Relaxed point defects in Ti2Pd5Co (Pmmm)

Each is one defect in a periodic cell, named by the atoms that it adds and removes. Nearby atoms may have rearranged, and its site needn't be the most stable one. Unless it was free, the lattice is the bulk crystal's, which may come from another functional.

One Ti vacancy (Co8Pd40Ti15, net moment 9.3 μB), relaxed in r2SCAN:
63
Lattice="0 7.6859 -7.6953 7.7306 -7.6859 0 15.4612 -15.3717 -15.3906" pbc="T T T"
Pd 17.397 -9.617 -21.207
Pd 19.327 -13.445 -19.241
Pd 17.398 -11.532 -19.238
Pd 15.461 -9.619 -19.237
Pd 13.538 -7.686 -19.238
Ti 19.354 -15.372 -17.346
Pd 17.395 -13.444 -17.273
Ti 15.461 -11.544 -17.258
Pd 13.53 -9.625 -17.27
Pd 9.661 -1.939 -17.27
Co 21.258 -19.217 -15.392
Pd 19.33 -17.252 -15.396
Co 17.422 -15.372 -15.385
Pd 15.461 -13.498 -15.382
Co 17.395 -11.531 -15.392
Pd 15.461 -9.568 -15.392
Co 13.531 -7.686 -15.395
Pd 11.6 -5.805 -15.396
Pd 21.256 -21.126 -13.511
Ti 19.327 -19.215 -13.531
Pd 17.397 -13.441 -13.511
Ti 15.461 -11.559 -13.525
Pd 13.531 -9.615 -13.514
Ti 11.576 -7.686 -13.454
Pd 9.661 -1.929 -13.514
Pd 17.385 -15.372 -11.543
Pd 15.461 -13.438 -11.542
Pd 13.524 -11.525 -11.543
Pd 11.595 -9.613 -11.546
Pd 11.595 -5.759 -11.546
Pd 9.668 -3.84 -11.543
Pd 7.731 -1.924 -11.547
Pd 5.8 0 -11.545
Ti 15.461 -15.372 -9.65
Ti 11.569 -7.686 -9.651
Pd 13.53 -13.432 -9.575
Ti 11.596 -11.529 -9.554
Pd 9.661 -5.746 -9.575
Ti 7.731 -3.828 -9.563
Pd 5.797 -1.928 -9.577
Pd 1.934 5.758 -9.577
Co 13.528 -11.526 -7.697
Pd 11.592 -9.566 -7.701
Co 9.66 -7.686 -7.7
Pd 7.731 -5.804 -7.697
Pd 7.731 -1.874 -7.687
Co 5.77 0 -7.69
Pd 3.861 1.881 -7.701
Co 1.934 3.845 -7.697
Pd 13.531 -13.443 -5.818
Ti 11.596 -11.529 -5.836
Ti 7.731 -7.686 -5.775
Pd 9.661 -5.757 -5.818
Ti 7.731 -3.813 -5.83
Pd 5.795 -1.931 -5.816
Ti 3.885 0 -5.758
Pd 7.731 -5.762 -3.852
Pd 3.866 -1.927 -3.851
Pd 9.661 -7.686 -3.85
Pd 5.794 -3.846 -3.847
Ti 7.731 -7.686 -1.9
Pd 5.797 -5.758 -1.882
Ti 3.865 -3.843 -1.859
